Relaxed crystal structures

La2MgTiO6 (P21/m), relaxed in r2SCAN:
{"group": "P2_1/m", "cell": {"a": 5.611, "b": 7.864, "c": 5.566, "beta": 90.43}, "sites": [["Mg", "2b", 0.5, 0, 0], ["Ti", "2c", 0, 0, 0.5], ["La", "2e", 0.0453, 0.25, 0.9888], ["La", "2e", 0.5279, 0.25, 0.4965], ["O", "2e", 0.4728, 0.25, 0.0814], ["O", "2e", 0.987, 0.25, 0.4228], ["O", "4f", 0.2779, 0.0396, 0.7027], ["O", "4f", 0.2022, 0.9583, 0.2257]]}

Ac2MgTiO6 (P21/m), relaxed in r2SCAN:
{"group": "P2_1/m", "cell": {"a": 5.642, "b": 7.97, "c": 5.675, "beta": 89.81}, "sites": [["Mg", "2b", 0.5, 0, 0], ["Ti", "2c", 0, 0, 0.5], ["Ac", "2e", 0.0156, 0.25, 0.9946], ["Ac", "2e", 0.5064, 0.25, 0.4942], ["O", "2e", 0.4721, 0.25, 0.0572], ["O", "2e", 1.016, 0.25, 0.4473], ["O", "4f", 0.2522, 0.0183, 0.7286], ["O", "4f", 0.2289, 0.9637, 0.2506]]}

La2MgTiO6 (Pmma), relaxed in r2SCAN:
{"group": "Pmma", "cell": {"a": 7.85, "b": 5.543, "c": 5.603}, "sites": [["La", "2e", 0.25, 0, 0.4953], ["La", "2f", 0.25, 0.5, 0.9854], ["Mg", "2a", 0, 0, 0], ["Ti", "2d", 0, 0.5, 0.5], ["O", "2e", 0.25, 0, 0.0878], ["O", "2f", 0.25, 0.5, 0.4156], ["O", "8l", 0.0454, 0.2584, 0.7392]]}

CaMgTi2O6 (P21/m), relaxed in r2SCAN:
{"group": "P2_1/m", "cell": {"a": 5.319, "b": 7.586, "c": 5.23, "beta": 89.26}, "sites": [["Ti", "2b", 0.5, 0, 0], ["Ti", "2c", 0, 0, 0.5], ["Ca", "2e", 0.046, 0.25, 0.9905], ["Mg", "2e", 0.5337, 0.25, 0.4941], ["O", "2e", 0.499, 0.25, 0.1057], ["O", "2e", 0.9275, 0.25, 0.4317], ["O", "4f", 0.3121, 0.0648, 0.6868], ["O", "4f", 0.19, 0.9747, 0.1876]]}

La2MgTiO6 (P21/m), relaxed in PBEsol:
{"group": "P2_1/m", "cell": {"a": 5.597, "b": 7.817, "c": 5.534, "beta": 90.44}, "sites": [["Mg", "2b", 0.5, 0, 0], ["Ti", "2c", 0, 0, 0.5], ["La", "2e", 0.049, 0.25, 0.9884], ["La", "2e", 0.5319, 0.25, 0.4985], ["O", "2e", 0.4712, 0.25, 0.0848], ["O", "2e", 0.9843, 0.25, 0.4202], ["O", "4f", 0.2801, 0.0415, 0.7003], ["O", "4f", 0.1997, 0.9568, 0.2233]]}
